Relaxed structures: Im-3 CoSb3(110) on C2/m Ga4GeO8(001)

1 cell of CoSb3(110) on 3 of Ga4GeO8(001), with [1-11] along [1-30]; the film is strained by +0.0% and −4.5% in the plane and +2.1% along its normal. The learned potential PET-MAD placed the film on the substrate, for up to three pairs of terminations. DFT then relaxed up to 6 Å on each side of the interface, with the rest of the substrate held and the rest of the film rigid, and the same atoms of each slab alone.

The interface (16 Co, 36 Ga, 9 Ge, 72 O and 48 Sb atoms), relaxed in r2SCAN+rVV10:
181
Lattice="4.5107 6.0915 0 -4.5107 6.0915 0 0 0 64" pbc="T T F"
O -3.005 7.392 7.556
O 0.003 7.392 7.556
O 3.01 7.392 7.556
O -1.503 4.704 8.26
O 1.504 4.704 8.26
O 0.001 10.795 8.26
Ga -3.006 5.843 8.468
Ga 0.001 5.843 8.468
Ga 3.008 5.843 8.468
Ga -1.503 2.783 8.581
Ga 1.504 2.783 8.581
Ga 0.001 8.874 8.581
O 0 2.647 9.641
O -1.503 8.739 9.641
O 1.504 8.739 9.641
O -3.008 6.479 10.314
O -0.001 6.479 10.314
O 3.007 6.479 10.314
Ge 0 1.395 11.062
Ge -1.504 7.487 11.062
Ge 1.503 7.487 11.062
O -1.504 2.438 11.67
O 1.503 2.438 11.67
O 0 8.529 11.67
O 0 0.586 12.722
O -1.504 6.678 12.722
O 1.504 6.678 12.722
Ga -1.504 3.35 13.229
Ga 1.504 3.35 13.229
Ga 0 9.441 13.229
O -3.007 4.364 13.407
O 0 4.364 13.407
O 3.007 4.364 13.407
Ga -3.007 6.259 13.84
Ga 0 6.259 13.84
Ga 3.007 6.259 13.84
O -1.504 2.085 14.614
O 1.504 2.085 14.614
O 0 8.177 14.614
O -1.504 6.044 15.197
O 1.504 6.044 15.197
O 0 12.135 15.197
Ga 0 1.87 15.972
Ga -1.504 7.962 15.972
Ga 1.504 7.962 15.972
O 0 3.765 16.404
O -1.504 9.857 16.404
O 1.504 9.857 16.404
Ga -1.504 4.779 16.582
Ga 1.504 4.779 16.582
Ga 0 10.871 16.582
O -3.007 7.543 17.089
O 0 7.543 17.089
O 3.007 7.543 17.089
O -1.504 5.65 18.209
O 1.504 5.65 18.209
O 0 11.741 18.209
Ge -3.007 6.771 18.749
Ge 0 6.771 18.749
Ge 3.007 6.771 18.749
O 0 1.8 19.29
O -1.504 7.892 19.29
O 1.504 7.892 19.29
O -3.007 5.998 20.41
O 0 5.998 20.41
O 3.007 5.998 20.41
Ga 0 2.67 20.917
Ga -1.504 8.762 20.917
Ga 1.504 8.762 20.917
O -1.504 3.685 21.095
O 1.504 3.685 21.095
O 0 9.776 21.095
Ga -1.504 5.58 21.527
Ga 1.504 5.58 21.527
Ga 0 11.671 21.527
O 0 1.406 22.302
O -1.504 7.498 22.302
O 1.504 7.498 22.302
O -3.007 5.365 22.885
O 0 5.364 22.885
O 3.007 5.364 22.885
Ga -3.007 7.283 23.659
Ga 0 7.283 23.659
Ga 3.007 7.283 23.659
O -1.504 3.086 24.092
O 1.504 3.086 24.092
O 0 9.178 24.092
Ga -3.007 4.1 24.27
Ga 0 4.1 24.27
Ga 3.007 4.1 24.27
O -0.004 0.781 24.79
O -1.511 6.885 24.773
O 1.514 6.897 24.781
O -2.996 4.973 25.887
O -0.007 5.006 25.858
O 3.002 4.964 25.89
Ge -1.497 6.087 26.424
Ge 1.498 6.113 26.42
Ge 0.001 12.168 26.443
O -0.02 7.244 26.949
O -3.009 7.168 27.013
O 3.029 7.121 27.088
O 1.39 5.244 28.021
O -1.443 5.29 28.087
O 0.039 11.19 28.059
Ga -0.011 8.23 28.498
Ga -3.002 7.948 28.688
O 1.587 9.044 28.737
Ga 2.979 7.816 28.88
O -1.573 9.133 28.865
O -0.031 2.766 28.957
Ga 2.927 4.926 28.996
Ga -2.917 4.835 29.125
Ga 0.005 5.235 29.34
O -3.014 6.564 29.946
O -0.076 7.025 29.898
O 2.933 6.413 30.041
Co 0.257 3.512 30.762
Sb -1.959 3.844 31.714
Sb -3.302 7.619 31.76
Sb -0.334 7.842 31.807
Sb 1.19 4.696 32.676
Sb -0.432 10.784 32.731
Sb 2.635 7.82 33.804
Co 0.37 0.623 33.897
Co 0.405 6.703 33.875
Sb -1.854 5.682 33.967
Sb 1.213 2.698 34.965
Sb -0.452 8.757 34.992
Sb -1.875 3.706 36.012
Sb 1.166 5.792 36.081
Sb 4.108 5.793 36.072
Co 0.385 3.683 37.13
Co 0.382 9.775 37.131
Sb -0.385 1.584 38.194
Sb 2.635 3.636 38.241
Sb 1.142 7.673 38.193
Sb -3.296 4.684 39.283
Sb -0.449 4.686 39.282
Sb -1.871 7.809 40.338
Co 0.383 0.638 40.387
Sb 2.636 5.651 40.438
Co 0.383 6.728 40.388
Sb -0.449 2.683 41.492
Sb 1.214 8.769 41.493
Sb 2.64 3.733 42.534
Sb -3.357 5.783 42.58
Sb -0.375 5.785 42.584
Co 0.382 3.684 43.645
Co 0.385 9.774 43.645
Sb 1.142 1.582 44.707
Sb -0.385 7.675 44.708
Sb -1.875 3.636 44.755
Sb 1.214 4.684 45.798
Sb -0.449 10.777 45.796
Co 0.383 0.636 46.903
Co 0.383 6.73 46.902
Sb 2.64 7.809 46.852
Sb -1.874 5.651 46.953
Sb 1.214 2.678 48.008
Sb -0.449 8.774 48.007
Sb -1.871 3.733 49.048
Sb 1.154 5.783 49.095
Sb 4.135 5.785 49.098
Co 0.385 3.683 50.159
Co 0.382 9.775 50.16
Sb -0.383 1.587 51.238
Sb 1.166 7.671 51.227
Sb 2.639 3.618 51.291
Sb -0.479 4.739 52.227
Sb -3.339 4.721 52.319
Co 0.392 6.686 53.424
Sb -1.851 7.776 53.415
Co 0.371 0.672 53.459
Sb 2.647 5.574 53.555
Sb -0.466 2.853 54.407
Sb 1.205 8.761 54.467
Sb -0.355 5.607 55.596
Sb 2.645 3.594 55.666
Sb -3.318 5.899 55.69
Co 0.414 9.848 56.415

The strained slab of Im-3 CoSb3(110) alone (16 Co and 48 Sb atoms), relaxed in r2SCAN+rVV10:
64
Lattice="4.5107 6.0915 0 -4.5107 6.0915 0 0 0 40.32" pbc="T T F"
Co 0.43 3.662 7.403
Sb -3.378 7.587 8.092
Sb -1.833 3.844 8.173
Sb -0.35 7.807 8.19
Sb 1.214 4.722 9.374
Sb -0.466 10.616 9.374
Sb 2.629 7.877 10.234
Co 0.359 0.621 10.338
Sb -1.865 5.708 10.406
Co 0.376 6.796 10.398
Sb 1.159 2.658 11.496
Sb -0.496 8.752 11.57
Sb -1.88 3.763 12.503
Sb 1.152 5.815 12.592
Sb 4.103 5.815 12.579
Co 0.377 3.705 13.646
Co 0.374 9.797 13.647
Sb -0.393 1.605 14.71
Sb 1.134 7.695 14.709
Sb 2.627 3.658 14.757
Sb -3.304 4.706 15.799
Sb -0.457 4.708 15.798
Co 0.375 0.66 16.903
Co 0.375 6.75 16.904
Sb -1.879 7.831 16.854
Sb 2.628 5.673 16.954
Sb -0.457 2.705 18.008
Sb 1.206 8.791 18.009
Sb 2.632 3.755 19.049
Sb -3.365 5.805 19.096
Sb -0.383 5.807 19.099
Co 0.374 3.706 20.161
Co 0.376 9.796 20.16
Sb 1.134 1.604 21.223
Sb -0.394 7.697 21.224
Sb -1.883 3.658 21.271
Sb 1.206 4.706 22.314
Sb -0.457 10.799 22.312
Co 0.375 0.658 23.418
Co 0.375 6.752 23.417
Sb 2.632 7.831 23.368
Sb -1.882 5.673 23.469
Sb 1.206 2.7 24.524
Sb -0.457 8.796 24.522
Sb -1.879 3.755 25.564
Sb 1.146 5.805 25.61
Sb 4.127 5.807 25.614
Co 0.377 3.705 26.675
Co 0.374 9.797 26.675
Sb 1.158 7.693 27.743
Sb -0.391 1.609 27.754
Sb 2.631 3.64 27.806
Sb -0.488 4.761 28.742
Sb -3.347 4.743 28.835
Co 0.384 6.708 29.94
Sb -1.859 7.798 29.931
Co 0.363 0.695 29.974
Sb 2.639 5.596 30.071
Sb -0.474 2.875 30.923
Sb 1.197 8.783 30.983
Sb -0.363 5.63 32.112
Sb 2.637 3.616 32.182
Sb -3.326 5.921 32.206
Co 0.406 9.87 32.931

The interface (16 Co, 36 Ga, 9 Ge, 72 O and 48 Sb atoms), relaxed in r2SCAN+rVV10:
181
Lattice="4.5107 6.0915 0 -4.5107 6.0915 0 0 0 64" pbc="T T F"
O -3.005 7.392 7.144
O 0.003 7.392 7.144
O 3.01 7.392 7.144
O -1.503 4.704 7.849
O 1.504 4.704 7.849
O 0.001 10.795 7.849
Ga -3.006 5.843 8.056
Ga 0.001 5.843 8.056
Ga 3.008 5.843 8.056
Ga -1.503 2.783 8.169
Ga 1.504 2.783 8.169
Ga 0.001 8.874 8.169
O 0 2.647 9.23
O -1.503 8.739 9.23
O 1.504 8.739 9.23
O -3.008 6.479 9.902
O -0.001 6.479 9.902
O 3.007 6.479 9.902
Ge 0 1.395 10.65
Ge -1.504 7.487 10.65
Ge 1.503 7.487 10.65
O -1.504 2.438 11.259
O 1.503 2.438 11.259
O 0 8.529 11.259
O 0 0.586 12.311
O -1.504 6.678 12.311
O 1.504 6.678 12.311
Ga -1.504 3.35 12.818
Ga 1.504 3.35 12.818
Ga 0 9.441 12.818
O -3.007 4.364 12.996
O 0 4.364 12.996
O 3.007 4.364 12.996
Ga -3.007 6.259 13.428
Ga 0 6.259 13.428
Ga 3.007 6.259 13.428
O -1.504 2.085 14.203
O 1.504 2.085 14.203
O 0 8.177 14.203
O -1.504 6.044 14.786
O 1.504 6.044 14.786
O 0 12.135 14.786
Ga 0 1.87 15.56
Ga -1.504 7.962 15.56
Ga 1.504 7.962 15.56
O 0 3.765 15.992
O -1.504 9.857 15.992
O 1.504 9.857 15.992
Ga -1.504 4.779 16.171
Ga 1.504 4.779 16.171
Ga 0 10.871 16.171
O -3.007 7.543 16.677
O 0 7.543 16.677
O 3.007 7.543 16.677
O -1.504 5.65 17.797
O 1.504 5.65 17.797
O 0 11.741 17.797
Ge -3.007 6.771 18.338
Ge 0 6.771 18.338
Ge 3.007 6.771 18.338
O 0 1.8 18.879
O -1.504 7.892 18.879
O 1.504 7.892 18.879
O -3.007 5.998 19.999
O 0 5.998 19.999
O 3.007 5.998 19.999
Ga 0 2.67 20.505
Ga -1.504 8.762 20.505
Ga 1.504 8.762 20.505
O -1.504 3.685 20.684
O 1.504 3.685 20.684
O 0 9.776 20.684
Ga -1.504 5.58 21.116
Ga 1.504 5.58 21.116
Ga 0 11.671 21.116
O 0 1.406 21.89
O -1.504 7.498 21.89
O 1.504 7.498 21.89
O -3.007 5.365 22.474
O 0 5.364 22.474
O 3.007 5.364 22.474
Ga -3.007 7.283 23.248
Ga 0 7.283 23.248
Ga 3.007 7.283 23.248
O -1.504 3.086 23.68
O 1.504 3.086 23.68
O 0 9.178 23.68
Ga -3.007 4.1 23.859
Ga 0 4.1 23.859
Ga 3.007 4.1 23.859
O -0.006 0.84 24.389
O -1.492 6.925 24.4
O 1.502 6.935 24.415
O -3.013 5.035 25.406
O 0.006 5.021 25.424
O 3.01 5.014 25.432
Ge -4.505 6.096 26.021
Ge -1.511 6.071 26.03
Ge 1.509 6.086 26.042
O 3.017 7.099 26.746
O -3.003 7.166 26.651
O -0.014 7.056 26.811
O -1.556 4.883 27.489
O 1.506 4.905 27.523
O 0.06 11.093 27.531
Ga -2.974 7.985 28.34
Ga -0.041 4.738 28.519
Ga 3.059 4.775 28.559
Ga -0.015 7.754 28.613
Ga 3.005 7.793 28.553
O -0.01 2.844 28.703
Ga -3.005 4.716 28.692
O 1.484 8.826 28.713
O -1.448 8.975 28.698
O -2.771 6.502 29.332
O 2.933 6.288 29.534
O -0.077 6.209 29.636
Co -1.703 5.895 30.856
Sb 0.561 11.143 31.346
Sb -0.595 1.704 32.09
Sb -2.236 7.985 32.096
Sb -0.789 4.801 32.914
Sb 2.138 4.806 33.036
Sb 0.71 9.213 33.389
Co -1.542 2.699 34.213
Co -1.524 8.84 34.328
Sb -0.814 6.653 35.209
Sb 2.19 6.654 35.235
Sb 0.714 2.715 35.324
Sb -2.365 3.703 36.399
Sb -0.703 9.799 36.442
Sb -3.796 6.843 37.422
Sb 0.711 4.685 37.522
Co -1.542 5.761 37.472
Co 2.968 5.763 37.471
Sb -0.711 7.802 38.577
Sb 2.136 7.808 38.576
Sb 0.715 2.767 39.617
Sb -2.301 4.818 39.667
Sb -0.772 10.908 39.664
Co -1.543 2.718 40.729
Co -1.541 8.808 40.728
Sb -2.311 6.708 41.792
Sb 3.727 6.707 41.791
Sb 0.71 8.761 41.839
Sb -0.711 3.718 42.882
Sb 2.137 3.719 42.88
Sb 0.715 6.843 43.936
Co -1.542 5.763 43.985
Co 2.968 5.761 43.986
Sb 0.711 10.776 44.036
Sb -0.711 1.711 45.092
Sb -2.374 7.808 45.09
Sb 0.715 8.858 46.132
Sb -0.772 4.816 46.178
Sb 2.21 4.818 46.182
Co -1.541 2.716 47.243
Co -1.543 8.809 47.243
Sb -0.784 6.707 48.305
Sb 2.2 6.708 48.306
Sb 0.71 2.669 48.353
Sb -2.374 3.719 49.394
Sb -0.711 9.809 49.396
Co -1.542 5.761 50.501
Co 2.968 5.763 50.5
Sb -3.796 6.843 50.45
Sb 0.711 4.685 50.551
Sb -0.711 7.811 51.575
Sb 2.142 7.815 51.581
Sb 0.716 2.742 52.66
Sb -2.334 4.849 52.71
Sb -0.781 10.931 52.725
Co -1.552 2.729 53.731
Co -1.533 8.782 53.714
Sb 0.708 8.427 54.725
Sb -2.285 6.682 54.906
Sb 3.766 6.779 54.901
Sb 2.077 3.679 55.82
Sb -0.787 3.81 55.91
Co 2.833 5.689 56.826
Sb 0.594 6.525 56.795

The strained slab of Im-3 CoSb3(110) alone (16 Co and 48 Sb atoms), relaxed in r2SCAN+rVV10:
64
Lattice="4.5107 6.0915 0 -4.5107 6.0915 0 0 0 40.32" pbc="T T F"
Co -1.384 5.882 7.336
Sb -3.621 5.068 7.367
Sb -0.486 1.549 8.238
Sb -2.115 7.956 8.209
Sb 2.32 4.855 9.217
Sb -0.628 4.739 9.27
Sb 0.844 9.292 9.517
Co -1.42 2.653 10.398
Co -1.395 8.861 10.441
Sb -0.693 6.681 11.414
Sb 2.286 6.651 11.431
Sb 0.849 2.684 11.491
Sb -2.241 3.684 12.572
Sb -0.583 9.793 12.601
Co -1.428 5.748 13.645
Co 3.083 5.751 13.644
Sb -3.682 6.83 13.595
Sb 0.825 4.672 13.695
Sb 2.251 7.795 14.749
Sb -0.597 7.79 14.75
Sb 0.829 2.754 15.79
Sb -2.186 4.806 15.84
Sb -0.657 10.895 15.837
Co -1.429 2.705 16.902
Co -1.426 8.795 16.901
Sb -2.196 6.696 17.965
Sb 3.841 6.694 17.964
Sb 0.824 8.748 18.012
Sb -0.597 3.705 19.054
Sb 2.251 3.707 19.053
Sb 0.829 6.83 20.109
Co 3.082 5.748 20.159
Co -1.428 5.751 20.158
Sb 0.825 10.764 20.21
Sb -0.597 1.698 21.265
Sb -2.26 7.795 21.263
Sb 0.829 8.846 22.305
Sb -0.657 4.803 22.351
Sb 2.324 4.806 22.355
Co -1.426 2.704 23.416
Co -1.429 8.796 23.416
Sb 0.824 2.656 24.526
Sb -0.669 6.694 24.478
Sb 2.314 6.696 24.479
Sb -2.26 3.707 25.567
Sb -0.597 9.796 25.569
Sb -3.682 6.83 26.623
Sb 0.825 4.672 26.724
Co -1.428 5.748 26.674
Co 3.083 5.751 26.673
Sb -0.596 7.799 27.748
Sb 2.256 7.803 27.755
Sb 0.831 2.73 28.832
Sb -2.22 4.837 28.883
Sb -0.667 10.918 28.898
Co -1.437 2.717 29.904
Co -1.419 8.769 29.887
Sb 0.822 8.415 30.898
Sb -2.171 6.669 31.079
Sb 3.881 6.766 31.074
Sb 2.191 3.666 31.993
Sb -0.673 3.797 32.083
Co 2.947 5.676 32.999
Sb 0.709 6.512 32.968
